Relaxed structures from a DFT study of interstitial H in amorphous In-Zn oxide (In:Zn = 1:1)

They can include metastable forms and reference structures, such as a clean host or a free molecule. Learned potentials proposed many of the starting structures, and made any amorphous part.

A periodic cell (HIn36O90Zn36, charge +1), relaxed in r2SCAN:
163
Lattice="12.8149 0 0 0 12.8149 0 0 0 12.8149" pbc="T T T"
O 1.864 2.084 0.026
O 11.157 11.924 0.321
O 1.143 11.595 0.444
O 3.012 9.229 0.598
In 5.22 12.625 0.585
In 9.69 10.43 0.661
O 6.481 1.513 0.763
Zn 4.889 8.943 0.887
O 8.915 3.714 1.076
Zn 7.613 5.142 1.238
In 4.64 5.514 1.307
O 0.639 6.388 1.33
O 5.604 10.72 1.284
Zn 11.806 1.942 1.387
O 3.856 3.488 1.484
O 11.622 3.854 1.511
O 8.31 6.921 1.473
In 10.448 7.13 1.55
Zn 12.596 12.314 1.599
In 8.362 0.83 1.667
O 5.557 7.425 1.825
Zn 2.162 10.474 1.783
O 10.76 9.095 1.888
O 8.636 11.647 2.043
In 2.321 2.034 2.142
O 4.133 0.869 2.31
O 0.416 1.159 2.425
In 5.553 2.523 2.448
O 10.192 1.431 2.516
O 6.222 4.572 2.48
Zn 1.644 7.299 2.712
Zn 6.944 10.907 2.652
In 12.714 4.965 2.885
Zn 7.28 7.788 2.866
In 9.865 3.563 2.954
O 3.364 6.222 2.953
O 1.122 9.115 2.986
O 10.721 5.875 3.129
O 12.021 11.507 3.2
O 1.52 3.568 3.338
Zn 12.022 9.544 3.336
O 7.238 1.581 3.361
O 2.542 11.52 3.421
Zn 4.659 7.479 3.639
O 7.539 9.444 3.779
Zn 10.543 12.713 3.755
Zn 4.096 12.6 4.004
O 11.556 3.462 4.177
O 5.936 11.775 4.248
O 0.898 6.152 4.313
Zn 0.179 2.202 4.378
O 8.541 4.446 4.4
In 2.804 4.797 4.414
Zn 2.389 9.716 4.398
O 4.641 3.653 4.543
In 6.416 4.864 4.509
O 6.401 6.961 4.467
O 4.134 9.043 4.485
In 0.733 12.155 4.509
Zn 9.763 6.11 4.74
O 1.702 1.146 4.887
O 11.18 9.672 5.092
O 9.127 12.255 5.08
In 7.226 0.456 5.15
O 11.823 0.513 5.231
In 9.153 9.834 5.16
In 5.752 9.956 5.38
O 9.201 7.659 5.707
O 1.215 10.494 5.744
O 4.386 0.819 5.76
Zn 5.071 2.635 6.145
Zn 11.292 3.614 6.077
O 7.095 2.325 6.216
O 2.809 5.689 6.312
O 0.309 3.913 6.447
In 0.639 5.999 6.42
In 8.492 3.889 6.533
O 10.237 5.211 6.468
In 7.211 7.354 6.472
Zn 12.45 9.558 6.541
O 7.53 9.732 6.496
Zn 2.557 1.094 6.557
O 6.716 5.197 6.566
In 10.344 0.281 6.734
H 12.707 0.514 6.841
O 10.104 2.352 7.043
O 4.584 10.663 7.012
O 12.367 7.633 7.166
O 5.419 8.066 7.223
Zn 2.601 10.503 7.2
O 6.946 12.703 7.235
Zn 3.689 7.241 7.267
Zn 4.939 12.5 7.266
In 10.341 7.042 7.588
O 9.805 11.383 7.733
O 12.479 0.71 7.773
O 2.449 8.653 7.765
O 2.425 12.388 7.812
Zn 0.34 2.626 7.888
O 2.301 2.711 7.86
Zn 7.873 11.148 7.873
O 5.119 3.041 8.061
Zn 2.634 4.667 8.126
Zn 5.625 4.966 8.185
O 8.251 6.846 8.223
O 12.716 10.261 8.372
In 6.901 1.799 8.451
Zn 5.316 9.53 8.47
O 8.241 3.7 8.598
O 1.043 5.801 8.593
O 3.98 5.919 8.763
O 4.998 0.519 9.033
O 10.155 8.66 9.018
In 1.028 8.013 9.079
In 0.793 12.16 9.104
O 8.791 0.911 9.316
In 3.519 1.908 9.32
In 9.971 2.64 9.27
O 7.186 9.981 9.342
In 10.853 10.57 9.306
O 12.045 3.068 9.443
O 10.63 5.906 9.45
Zn 8.211 8.398 9.374
Zn 12.376 5.116 9.622
In 8.4 5.43 9.862
O 6.24 5.465 10.008
O 4.629 10.165 10.195
O 1.658 1.007 10.309
Zn 4.768 12.122 10.413
O 11.733 12.214 10.384
O 6.669 2.224 10.618
O 1.373 10.701 10.612
O 3.721 3.394 10.694
In 4.473 6.63 10.725
O -0.001 7.606 10.836
O 2.633 7.745 10.775
Zn 7.747 0.42 10.866
Zn 5.585 3.842 10.881
In 10.703 7.608 10.893
O 8.541 7.236 10.972
O 9.374 3.822 11.058
In 0.527 2.567 11.175
In 2.992 9.751 11.425
In 6.536 10.019 11.378
O 0.234 4.645 11.492
O 10.802 9.695 11.521
O 6.431 12.086 11.562
Zn 10.675 0.449 11.739
O 5.673 8.077 11.881
In 12.536 10.784 11.88
O 3.723 12.145 12.045
Zn 2.054 0.204 12.158
O 11.618 2.091 12.236
In 1.296 6.473 12.153
In 7.795 2.88 12.274
O 8.908 0.974 12.372
In 10.934 4.262 12.419
O 3.381 5.648 12.397
Zn 3.182 3.557 12.478
O 6.344 4.534 12.634
O 10.77 6.319 12.554
Zn 7.537 7.596 12.582
O 8.035 9.507 12.694

A periodic cell (HIn36O90Zn36, charge +1), relaxed in HSE06:
163
Lattice="12.8149 0 0 0 12.8149 0 0 0 12.8149" pbc="T T T"
O 1.86 2.101 0.019
O 11.152 11.913 0.331
O 1.129 11.614 0.438
O 3.027 9.271 0.552
In 5.236 12.615 0.578
In 9.687 10.434 0.668
O 6.485 1.49 0.761
Zn 4.893 8.956 0.869
O 8.889 3.695 1.109
Zn 7.586 5.122 1.246
In 4.603 5.519 1.346
O 0.687 6.339 1.326
O 5.614 10.73 1.293
Zn 11.78 1.966 1.391
O 3.856 3.493 1.484
O 11.596 3.878 1.505
O 8.283 6.911 1.452
In 10.402 7.125 1.55
Zn 12.599 12.316 1.614
In 8.356 0.837 1.677
O 5.521 7.425 1.826
Zn 2.152 10.48 1.758
O 10.736 9.082 1.881
O 8.623 11.658 2.021
In 2.316 2.047 2.123
O 4.12 0.89 2.309
O 0.408 1.184 2.398
In 5.556 2.516 2.409
O 10.176 1.437 2.53
O 6.189 4.565 2.49
Zn 1.625 7.283 2.725
Zn 6.946 10.913 2.674
In 12.709 4.954 2.879
Zn 7.252 7.778 2.853
In 9.861 3.567 2.955
O 3.36 6.223 2.989
O 1.12 9.109 2.965
O 10.721 5.891 3.124
O 12.031 11.515 3.218
O 1.527 3.566 3.337
Zn 12.011 9.549 3.325
O 7.201 1.561 3.359
O 2.533 11.519 3.415
Zn 4.665 7.479 3.661
O 7.564 9.43 3.755
Zn 10.545 12.725 3.779
Zn 4.09 12.615 3.997
O 11.556 3.457 4.162
Zn 0.175 2.178 4.342
O 0.877 6.129 4.31
O 5.934 11.773 4.273
O 8.537 4.428 4.401
In 2.797 4.792 4.422
Zn 2.397 9.719 4.365
In 6.417 4.851 4.512
O 6.41 6.939 4.465
O 4.145 9.047 4.501
In 0.733 12.13 4.539
O 4.633 3.693 4.588
Zn 9.764 6.092 4.745
O 1.677 1.117 4.895
O 11.162 9.658 5.088
In 9.145 9.788 5.139
O 9.12 12.283 5.097
In 7.223 0.459 5.158
O 11.822 0.492 5.258
In 5.738 9.97 5.403
O 9.193 7.643 5.713
O 1.224 10.463 5.732
O 4.371 0.827 5.768
Zn 11.28 3.605 6.063
O 7.105 2.322 6.223
Zn 5.08 2.629 6.153
O 2.786 5.702 6.306
In 0.628 5.98 6.411
O 0.284 3.916 6.463
In 8.488 3.887 6.54
O 10.227 5.203 6.471
In 7.213 7.34 6.47
Zn 12.451 9.542 6.542
O 7.531 9.741 6.468
Zn 2.544 1.089 6.561
O 6.729 5.195 6.563
In 10.333 0.284 6.743
H 12.674 0.543 6.838
O 10.093 2.349 7.043
O 4.575 10.665 7.024
O 12.37 7.605 7.164
O 5.432 8.069 7.203
Zn 2.581 10.495 7.216
O 6.928 12.712 7.24
Zn 3.7 7.244 7.265
Zn 4.922 12.508 7.275
In 10.342 7.032 7.59
O 12.481 0.737 7.775
O 2.45 8.641 7.802
O 9.795 11.425 7.78
O 2.407 12.381 7.814
Zn 0.345 2.634 7.904
O 2.312 2.713 7.863
Zn 7.874 11.151 7.854
O 5.139 3.042 8.073
Zn 2.656 4.671 8.109
Zn 5.647 4.962 8.199
O 8.258 6.851 8.218
O 12.696 10.34 8.333
In 6.904 1.798 8.456
Zn 5.326 9.533 8.464
O 8.253 3.72 8.602
O 1.047 5.764 8.587
O 3.998 5.926 8.766
O 4.975 0.531 9.043
O 10.184 8.661 9.008
In 1.081 7.901 9.087
In 0.781 12.179 9.097
O 8.784 0.943 9.321
In 3.52 1.925 9.326
In 9.964 2.652 9.264
O 7.183 9.964 9.327
In 10.871 10.573 9.301
O 10.636 5.916 9.447
Zn 8.248 8.404 9.37
O 12.029 3.069 9.456
Zn 12.371 5.103 9.626
In 8.412 5.442 9.858
O 6.252 5.471 10.025
O 4.626 10.161 10.202
O 1.645 1.029 10.301
Zn 4.771 12.12 10.419
O 11.729 12.22 10.393
O 6.698 2.225 10.619
O 1.375 10.73 10.618
O 3.741 3.395 10.695
In 4.492 6.615 10.736
O 0.024 7.543 10.818
O 2.648 7.712 10.781
Zn 7.745 0.437 10.883
Zn 5.607 3.829 10.886
In 10.731 7.612 10.886
O 8.576 7.234 10.962
O 9.392 3.842 11.066
In 0.511 2.558 11.181
In 2.974 9.726 11.379
In 6.545 10.018 11.353
O 0.237 4.63 11.496
O 10.851 9.687 11.501
O 6.44 12.068 11.551
Zn 10.676 0.452 11.76
O 5.688 8.085 11.866
In 12.537 10.816 11.874
O 3.743 12.217 12.05
Zn 2.056 0.215 12.149
O 11.613 2.102 12.241
In 1.306 6.444 12.16
In 7.824 2.886 12.271
O 8.908 0.985 12.386
In 10.955 4.287 12.408
O 3.403 5.651 12.407
Zn 3.189 3.558 12.472
O 6.367 4.49 12.633
O 10.792 6.339 12.562
Zn 7.556 7.614 12.554
O 8.065 9.524 12.643

A periodic cell (HIn36O90Zn36, net moment 1 μB), relaxed in r2SCAN:
163
Lattice="12.8149 0 0 0 12.8149 0 0 0 12.8149" pbc="T T T"
O 1.179 11.476 0.318
O 11.225 11.872 0.254
O 3.076 9.198 0.644
In 9.71 10.445 0.634
In 5.237 12.623 0.555
O 6.512 1.486 0.728
Zn 4.961 8.963 0.933
Zn 11.814 1.954 1.269
O 8.739 3.482 1.267
Zn 7.64 5.074 1.322
O 0.649 6.355 1.344
O 5.635 10.749 1.311
In 4.634 5.511 1.354
O 3.873 3.483 1.513
O 11.559 3.869 1.468
O 8.322 6.867 1.504
In 10.464 7.076 1.543
Zn 12.666 12.3 1.48
In 8.413 0.908 1.652
O 10.77 9.054 1.821
Zn 2.143 10.427 1.768
O 5.568 7.414 1.857
O 8.716 11.701 2.047
In 2.341 2.035 2.123
O 4.152 0.851 2.263
O 0.43 1.157 2.293
In 5.594 2.504 2.397
O 10.273 1.411 2.487
O 6.189 4.564 2.525
Zn 7.02 10.945 2.637
Zn 1.653 7.248 2.745
In 12.724 4.925 2.879
Zn 7.302 7.765 2.895
In 9.903 3.522 2.996
O 3.372 6.197 3.009
O 1.115 9.067 2.975
O 12.067 11.461 3.059
O 10.746 5.86 3.15
O 1.52 3.542 3.343
Zn 12 9.516 3.278
O 7.242 1.564 3.367
O 2.558 11.463 3.388
Zn 4.671 7.457 3.671
Zn 10.513 12.6 3.652
O 7.529 9.451 3.775
Zn 4.121 12.563 3.936
Zn 0.119 2.066 4.23
O 11.611 3.472 4.21
O 5.974 11.792 4.231
O 0.933 6.099 4.325
O 8.533 4.424 4.408
Zn 2.401 9.669 4.361
In 2.76 4.787 4.501
O 6.404 6.931 4.485
O 4.148 9.018 4.533
In 0.697 12.069 4.458
O 4.587 3.668 4.599
In 6.393 4.823 4.556
O 1.754 1.067 4.682
Zn 9.768 6.1 4.754
O 11.847 0.5 5.014
O 11.164 9.813 5.016
O 9.164 12.241 5.072
In 7.295 0.454 5.166
In 9.145 9.871 5.182
In 5.786 9.982 5.343
O 4.344 0.744 5.726
O 9.156 7.668 5.669
O 1.214 10.441 5.706
Zn 4.996 2.564 6.127
Zn 11.376 3.646 6.129
O 7.031 2.322 6.234
Zn 2.461 0.815 6.394
O 2.771 5.696 6.441
In 8.502 3.846 6.529
O 10.207 5.184 6.475
In 0.645 6.111 6.457
In 7.199 7.333 6.478
Zn 12.415 9.527 6.477
O 7.521 9.752 6.515
O 6.698 5.175 6.604
In 10.66 0.282 6.713
O 0.338 4.017 6.673
O 12.135 7.62 6.748
O 10.115 2.338 6.964
O 4.609 10.631 7
Zn 2.635 10.414 7.133
O 6.909 12.702 7.239
H 2.084 2.126 7.281
Zn 3.689 7.259 7.316
O 5.439 8.024 7.308
Zn 4.923 12.48 7.262
In 10.315 7.037 7.562
O 9.863 11.395 7.642
O 2.406 12.256 7.72
O 12.442 0.708 7.848
O 2.416 8.637 7.761
Zn 0.358 2.496 7.9
Zn 7.939 11.21 7.855
O 4.977 3.055 8.025
Zn 5.561 4.963 8.203
O 8.25 6.84 8.225
O 12.682 10.158 8.344
In 6.867 1.789 8.45
Zn 2.407 5.014 8.487
Zn 5.387 9.55 8.474
O 8.25 3.673 8.599
O 0.871 6.246 8.682
O 3.988 5.99 8.88
O 4.907 0.56 8.996
O 10.162 8.652 8.991
In 0.737 12.156 9.025
O 1.812 3.309 9.115
In 9.962 2.566 9.222
O 8.789 0.847 9.275
In 3.464 2.022 9.27
In 1.089 8.391 9.319
O 7.255 10.022 9.345
In 10.803 10.578 9.268
O 11.942 3.146 9.405
Zn 8.223 8.397 9.366
Zn 12.362 5.11 9.505
O 10.633 5.965 9.471
In 8.43 5.423 9.865
O 6.268 5.452 10.005
O 4.681 10.179 10.2
O 1.698 0.849 10.288
O 11.78 12.105 10.381
Zn 4.777 12.159 10.386
O 1.393 10.472 10.453
O 6.773 2.212 10.586
In 4.529 6.678 10.804
Zn 7.799 0.413 10.872
O 3.993 3.083 10.919
Zn 5.689 3.847 10.926
In 10.708 7.636 10.901
O 2.674 7.8 10.867
In 0.673 2.625 10.959
O 8.536 7.253 10.974
O 9.419 3.841 11.081
O 0.004 7.968 11.119
O 0.29 4.738 11.422
In 6.584 10.029 11.373
O 10.657 9.731 11.479
In 3.062 9.854 11.511
O 6.438 12.1 11.537
Zn 10.789 0.433 11.708
In 12.552 10.583 11.804
O 5.714 8.095 11.916
O 3.719 12.074 12.036
Zn 2.064 0.219 12.138
O 11.755 2.107 12.112
In 1.31 6.556 12.172
O 8.999 0.964 12.343
In 7.879 2.882 12.254
In 11.122 4.276 12.277
O 3.405 5.633 12.412
Zn 3.184 3.57 12.504
O 10.76 6.3 12.529
Zn 7.574 7.581 12.614
O 6.436 4.552 12.654
O 1.866 2.099 12.793
O 7.997 9.512 12.786

A periodic cell (HIn36O90Zn36, net moment 1 μB), relaxed in HSE06:
163
Lattice="12.8149 0 0 0 12.8149 0 0 0 12.8149" pbc="T T T"
O 11.157 11.912 0.324
O 1.141 11.594 0.425
O 3.05 9.281 0.568
In 5.221 12.616 0.577
In 9.707 10.422 0.671
O 6.483 1.497 0.752
Zn 4.916 8.978 0.899
O 8.914 3.727 1.077
Zn 7.588 5.125 1.253
In 4.615 5.51 1.345
O 0.696 6.351 1.335
O 5.616 10.754 1.341
Zn 11.796 1.959 1.379
O 3.869 3.48 1.446
O 11.622 3.873 1.499
O 8.293 6.91 1.47
In 10.417 7.107 1.547
Zn 12.612 12.317 1.584
In 8.354 0.833 1.654
O 5.53 7.427 1.837
Zn 2.152 10.472 1.771
O 10.749 9.061 1.878
In 2.331 2.054 2.1
O 8.675 11.663 2.053
O 4.132 0.88 2.303
O 0.434 1.173 2.378
In 5.564 2.507 2.415
O 10.172 1.451 2.484
O 6.199 4.551 2.498
Zn 1.648 7.27 2.743
Zn 6.982 10.921 2.685
In 9.878 3.567 2.94
In 12.732 4.953 2.882
Zn 7.264 7.778 2.87
O 3.378 6.205 3.006
O 1.142 9.094 2.999
O 10.741 5.89 3.13
O 12.02 11.468 3.156
O 1.544 3.552 3.344
Zn 12.021 9.514 3.319
O 7.222 1.539 3.356
O 2.526 11.525 3.418
Zn 4.67 7.483 3.664
Zn 10.49 12.674 3.687
O 7.56 9.43 3.785
Zn 4.137 12.571 3.96
O 11.574 3.491 4.153
Zn 0.158 2.157 4.329
O 0.913 6.099 4.348
O 5.973 11.774 4.29
O 8.547 4.415 4.396
Zn 2.399 9.747 4.396
In 2.803 4.788 4.451
In 6.42 4.829 4.524
O 6.412 6.92 4.468
O 4.148 9.056 4.503
In 0.67 12.143 4.491
O 4.633 3.658 4.579
Zn 9.771 6.09 4.744
O 1.696 1.115 4.897
O 11.796 0.567 5.031
O 11.194 9.663 5.09
O 9.177 12.196 5.096
In 7.328 0.432 5.16
In 9.17 9.838 5.163
In 5.777 9.948 5.393
O 9.204 7.649 5.705
O 4.342 0.751 5.786
O 1.234 10.533 5.766
Zn 11.295 3.621 6.046
Zn 5.07 2.551 6.117
O 7.094 2.302 6.207
O 2.796 5.622 6.394
Zn 2.485 0.559 6.452
In 8.509 3.846 6.525
O 0.307 3.853 6.516
O 10.225 5.194 6.471
In 0.656 5.941 6.462
In 7.229 7.324 6.459
Zn 12.477 9.518 6.529
O 7.557 9.742 6.499
O 6.74 5.173 6.569
In 10.655 0.251 6.735
O 10.145 2.321 7.035
O 4.603 10.645 7.016
H 2.264 3.095 7.09
O 12.348 7.578 7.112
Zn 3.708 7.239 7.248
O 5.443 8.069 7.17
O 6.98 12.706 7.235
Zn 2.627 10.421 7.25
Zn 5.024 12.469 7.269
In 10.339 7.03 7.579
O 9.895 11.411 7.732
O 12.479 0.587 7.796
Zn 0.142 2.422 7.845
O 2.417 8.587 7.756
Zn 7.972 11.178 7.849
O 2.189 2.937 8.041
O 5.086 3.018 8.036
O 2.484 12.276 7.953
Zn 5.651 4.94 8.2
O 8.256 6.841 8.216
O 12.744 10.13 8.421
In 6.909 1.794 8.453
Zn 2.612 4.89 8.491
Zn 5.391 9.527 8.45
O 8.247 3.682 8.583
O 0.978 5.882 8.66
O 4.08 6.023 8.815
O 5.009 0.517 9.032
O 10.179 8.645 9.014
In 0.951 8.087 9.079
In 0.734 12.175 9.095
O 8.748 0.914 9.344
In 3.557 1.911 9.304
In 9.954 2.598 9.253
O 7.224 9.988 9.327
In 10.87 10.547 9.307
O 10.619 5.923 9.45
Zn 8.244 8.393 9.367
O 12.003 3.067 9.457
Zn 12.33 5.077 9.628
In 8.419 5.425 9.85
O 6.276 5.451 10.023
O 4.648 10.137 10.188
O 1.69 1.067 10.253
Zn 4.768 12.095 10.401
O 11.719 12.168 10.412
O 6.649 2.237 10.621
O 3.682 3.47 10.61
O 1.386 10.759 10.625
In 4.519 6.679 10.785
O 2.64 7.743 10.796
Zn 7.718 0.437 10.899
Zn 5.576 3.853 10.898
In 10.715 7.606 10.902
O 0.005 7.658 10.877
O 9.377 3.823 11.048
O 8.561 7.232 10.966
In 0.518 2.569 11.156
In 6.569 10.02 11.346
In 2.985 9.747 11.394
O 0.242 4.646 11.485
O 10.807 9.681 11.531
O 6.423 12.064 11.566
Zn 10.674 0.44 11.756
O 5.71 8.102 11.891
In 12.535 10.768 11.881
O 3.737 12.193 12.032
Zn 2.05 0.203 12.109
In 1.296 6.485 12.147
O 11.626 2.089 12.226
In 7.806 2.896 12.262
O 8.903 0.993 12.377
Zn 3.172 3.586 12.434
In 10.935 4.261 12.409
O 3.409 5.663 12.407
O 6.344 4.504 12.645
O 10.778 6.313 12.558
Zn 7.574 7.62 12.576
O 8.046 9.536 12.691
O 1.879 2.097 12.803

A periodic cell (HIn36O90Zn36, charge -1), relaxed in r2SCAN:
163
Lattice="12.8149 0 0 0 12.8149 0 0 0 12.8149" pbc="T T T"
O 1.181 11.475 0.314
O 11.234 11.875 0.255
In 5.227 12.62 0.548
O 3.07 9.188 0.632
In 9.718 10.444 0.623
O 6.51 1.48 0.73
Zn 4.952 8.943 0.921
Zn 11.809 1.954 1.282
O 8.732 3.489 1.272
Zn 7.625 5.075 1.319
In 4.63 5.486 1.342
O 5.644 10.73 1.261
O 0.643 6.348 1.351
O 3.876 3.463 1.498
O 11.545 3.871 1.478
O 8.318 6.866 1.5
Zn 12.677 12.297 1.487
In 10.465 7.077 1.553
In 8.412 0.899 1.653
O 5.562 7.396 1.847
O 10.769 9.056 1.823
Zn 2.143 10.417 1.762
O 8.71 11.691 2.023
In 2.336 2.027 2.124
O 4.149 0.841 2.25
O 0.424 1.16 2.295
In 5.59 2.494 2.402
O 10.265 1.406 2.494
O 6.185 4.555 2.533
Zn 7.018 10.93 2.604
Zn 1.653 7.235 2.752
In 12.724 4.916 2.888
Zn 7.294 7.752 2.895
In 9.899 3.514 3.004
O 3.369 6.175 3.004
O 1.115 9.054 2.959
O 12.08 11.465 3.071
O 10.751 5.866 3.161
O 1.527 3.539 3.348
Zn 12.01 9.52 3.28
O 7.243 1.563 3.363
O 2.572 11.439 3.378
Zn 4.666 7.434 3.664
Zn 10.523 12.601 3.669
O 7.53 9.443 3.755
Zn 4.103 12.569 3.939
O 11.616 3.458 4.213
O 5.982 11.78 4.176
Zn 0.146 2.061 4.26
O 0.934 6.092 4.332
O 8.538 4.426 4.407
Zn 2.409 9.654 4.353
In 2.759 4.778 4.521
O 6.4 6.925 4.484
O 4.156 8.997 4.525
In 0.718 12.067 4.48
O 4.588 3.668 4.613
In 6.396 4.813 4.564
O 1.769 1.043 4.687
Zn 9.769 6.102 4.762
O 11.846 0.497 5.023
O 11.154 9.803 5.009
O 9.147 12.231 5.059
In 7.263 0.447 5.163
In 9.138 9.88 5.169
In 5.787 9.999 5.31
O 4.422 0.728 5.68
O 9.151 7.671 5.668
O 1.201 10.401 5.679
Zn 4.995 2.558 6.147
Zn 11.382 3.644 6.133
O 7.048 2.323 6.221
Zn 2.511 0.897 6.419
O 2.767 5.699 6.45
In 8.506 3.843 6.534
O 10.209 5.183 6.479
In 0.646 6.103 6.47
In 7.195 7.347 6.479
Zn 12.414 9.512 6.466
O 7.511 9.744 6.503
O 6.718 5.189 6.601
In 10.675 0.296 6.728
O 0.351 4.007 6.665
O 12.121 7.606 6.726
O 10.116 2.343 6.972
O 4.626 10.609 6.974
Zn 2.623 10.405 7.134
O 6.89 12.692 7.231
H 2.615 2.223 7.316
Zn 3.685 7.246 7.333
Zn 4.876 12.468 7.269
O 5.448 7.976 7.379
In 10.311 7.038 7.566
O 9.861 11.405 7.635
O 2.408 12.228 7.703
O 12.467 0.739 7.84
O 2.409 8.623 7.761
Zn 7.932 11.214 7.843
Zn 0.331 2.541 7.946
O 5.063 3.084 8.039
Zn 5.581 4.989 8.204
O 8.25 6.848 8.228
O 12.675 10.151 8.336
In 6.85 1.782 8.446
Zn 5.386 9.557 8.466
O 8.249 3.687 8.604
Zn 2.374 5.026 8.557
O 0.842 6.265 8.695
O 3.978 5.968 8.897
O 4.894 0.585 8.982
O 10.159 8.66 8.992
In 0.755 12.166 8.999
In 3.411 2.065 9.162
In 9.935 2.569 9.238
O 1.719 3.362 9.204
O 8.778 0.841 9.264
In 1.084 8.404 9.323
O 7.258 10.032 9.345
In 10.806 10.585 9.258
Zn 8.219 8.406 9.367
O 11.883 3.168 9.462
Zn 12.35 5.114 9.537
O 10.624 5.98 9.48
In 8.428 5.431 9.871
O 6.268 5.459 10.022
O 4.68 10.197 10.193
O 1.673 0.848 10.285
O 1.392 10.466 10.447
O 11.778 12.108 10.371
Zn 4.756 12.193 10.374
O 6.794 2.215 10.591
In 4.53 6.673 10.809
Zn 7.797 0.419 10.871
O 4 3.014 10.883
Zn 5.675 3.827 10.894
In 10.706 7.644 10.907
O 2.674 7.798 10.869
In 0.664 2.634 10.977
O 8.532 7.263 10.976
O 9.392 3.857 11.105
O 0.002 7.978 11.132
In 6.572 10.047 11.374
O 0.262 4.759 11.456
O 10.658 9.738 11.479
In 3.064 9.858 11.503
O 6.424 12.116 11.528
Zn 10.795 0.436 11.709
In 12.555 10.593 11.795
O 5.712 8.101 11.91
O 3.711 12.069 12.03
Zn 2.06 0.223 12.117
O 11.747 2.109 12.132
In 1.306 6.555 12.18
O 9 0.964 12.343
In 7.86 2.884 12.267
In 11.104 4.278 12.285
O 3.4 5.613 12.399
Zn 3.214 3.529 12.47
O 10.741 6.307 12.536
Zn 7.573 7.593 12.613
O 6.397 4.545 12.662
O 1.865 2.095 12.798
O 8.002 9.52 12.767

A periodic cell (HIn36O90Zn36, charge -1), relaxed in HSE06:
163
Lattice="12.8149 0 0 0 12.8149 0 0 0 12.8149" pbc="T T T"
O 1.168 11.511 0.326
O 11.221 11.889 0.263
In 5.234 12.595 0.533
O 3.079 9.228 0.612
In 9.723 10.444 0.618
O 6.511 1.433 0.711
Zn 4.951 8.948 0.912
Zn 11.79 1.979 1.286
O 8.69 3.445 1.316
Zn 7.59 5.047 1.318
O 0.709 6.292 1.342
O 5.663 10.728 1.257
In 4.558 5.504 1.415
O 3.878 3.471 1.497
O 11.514 3.892 1.472
O 8.28 6.851 1.484
Zn 12.666 12.31 1.51
In 10.405 7.077 1.554
In 8.409 0.902 1.652
O 10.731 9.046 1.831
Zn 2.132 10.43 1.75
O 5.515 7.394 1.862
O 8.696 11.696 1.988
In 2.332 2.049 2.104
O 4.137 0.86 2.232
O 0.422 1.19 2.279
In 5.609 2.482 2.328
O 10.254 1.404 2.502
O 6.142 4.547 2.534
Zn 7.022 10.939 2.618
Zn 1.618 7.226 2.77
In 12.714 4.907 2.878
Zn 7.257 7.74 2.888
In 9.889 3.508 3.004
O 1.108 9.053 2.952
O 3.351 6.189 3.065
O 12.085 11.472 3.091
O 10.75 5.887 3.152
O 7.211 1.545 3.348
O 1.531 3.542 3.345
Zn 11.993 9.525 3.274
O 2.561 11.45 3.375
Zn 4.663 7.443 3.706
O 7.53 9.432 3.742
Zn 10.519 12.611 3.695
Zn 4.1 12.591 3.926
Zn 0.139 2.048 4.242
O 11.607 3.456 4.192
O 5.981 11.783 4.19
O 0.9 6.07 4.335
Zn 2.408 9.672 4.333
O 8.53 4.413 4.403
In 2.733 4.778 4.546
O 6.399 6.902 4.485
O 4.162 9.025 4.532
In 0.713 12.059 4.5
In 6.39 4.801 4.563
O 1.743 1.026 4.708
O 4.568 3.729 4.68
Zn 9.767 6.093 4.762
O 11.839 0.486 5.045
O 11.13 9.787 5.009
In 9.122 9.854 5.143
O 9.129 12.222 5.059
In 7.268 0.451 5.158
In 5.781 10.018 5.321
O 4.411 0.735 5.683
O 9.133 7.661 5.668
O 1.201 10.394 5.679
Zn 11.365 3.644 6.114
O 7.061 2.319 6.217
Zn 5 2.558 6.154
Zn 2.507 0.885 6.43
In 8.5 3.845 6.535
O 10.195 5.18 6.476
O 2.733 5.715 6.454
In 0.62 6.087 6.47
In 7.192 7.332 6.477
Zn 12.409 9.498 6.461
O 7.511 9.755 6.479
O 6.73 5.185 6.595
O 0.327 4.002 6.664
O 12.103 7.589 6.719
In 10.683 0.305 6.752
O 10.111 2.343 6.97
O 4.628 10.621 6.98
Zn 2.619 10.409 7.146
O 6.899 12.705 7.231
H 2.644 2.233 7.328
Zn 4.892 12.479 7.264
Zn 3.678 7.247 7.357
O 5.45 7.974 7.354
In 10.303 7.032 7.567
O 9.876 11.435 7.673
O 2.387 12.225 7.718
O 12.467 0.743 7.849
O 2.428 8.639 7.814
Zn 7.947 11.214 7.822
Zn 0.333 2.551 7.961
O 5.095 3.077 8.052
Zn 5.598 4.986 8.215
O 8.255 6.855 8.223
O 12.69 10.152 8.337
In 6.865 1.779 8.445
Zn 2.375 5.028 8.543
Zn 5.395 9.554 8.452
O 8.265 3.707 8.603
O 0.843 6.257 8.671
O 3.987 5.963 8.909
O 4.883 0.586 8.982
O 10.179 8.66 8.999
In 0.748 12.176 9.001
In 3.43 2.079 9.16
In 9.938 2.591 9.226
O 1.731 3.357 9.212
O 8.789 0.873 9.269
In 1.091 8.383 9.336
O 7.256 10.018 9.33
In 10.837 10.571 9.252
Zn 8.245 8.407 9.371
O 11.88 3.17 9.468
Zn 12.356 5.12 9.537
O 10.626 5.983 9.47
In 8.436 5.439 9.867
O 6.278 5.47 10.033
O 4.679 10.186 10.194
O 1.652 0.845 10.292
O 11.77 12.11 10.366
Zn 4.758 12.183 10.368
O 1.373 10.443 10.476
O 6.825 2.214 10.578
In 4.541 6.664 10.819
Zn 7.797 0.431 10.878
O 4.013 3.029 10.867
Zn 5.704 3.811 10.892
In 10.728 7.634 10.906
O 2.69 7.778 10.889
In 0.665 2.629 10.972
O 8.563 7.254 10.97
O 9.421 3.877 11.107
O 0.019 7.864 11.081
In 6.575 10.045 11.349
O 0.275 4.744 11.453
O 10.731 9.716 11.496
In 3.066 9.843 11.483
O 6.429 12.099 11.507
Zn 10.798 0.456 11.715
In 12.557 10.666 11.804
O 5.722 8.107 11.901
O 3.717 12.075 12.028
Zn 2.076 0.238 12.117
O 11.758 2.123 12.134
In 1.319 6.531 12.173
O 9.003 0.977 12.346
In 7.908 2.885 12.251
In 11.131 4.299 12.275
O 3.438 5.617 12.419
Zn 3.24 3.534 12.46
O 6.464 4.469 12.636
O 10.759 6.32 12.553
Zn 7.585 7.607 12.588
O 8.036 9.531 12.702
O 1.879 2.114 12.788
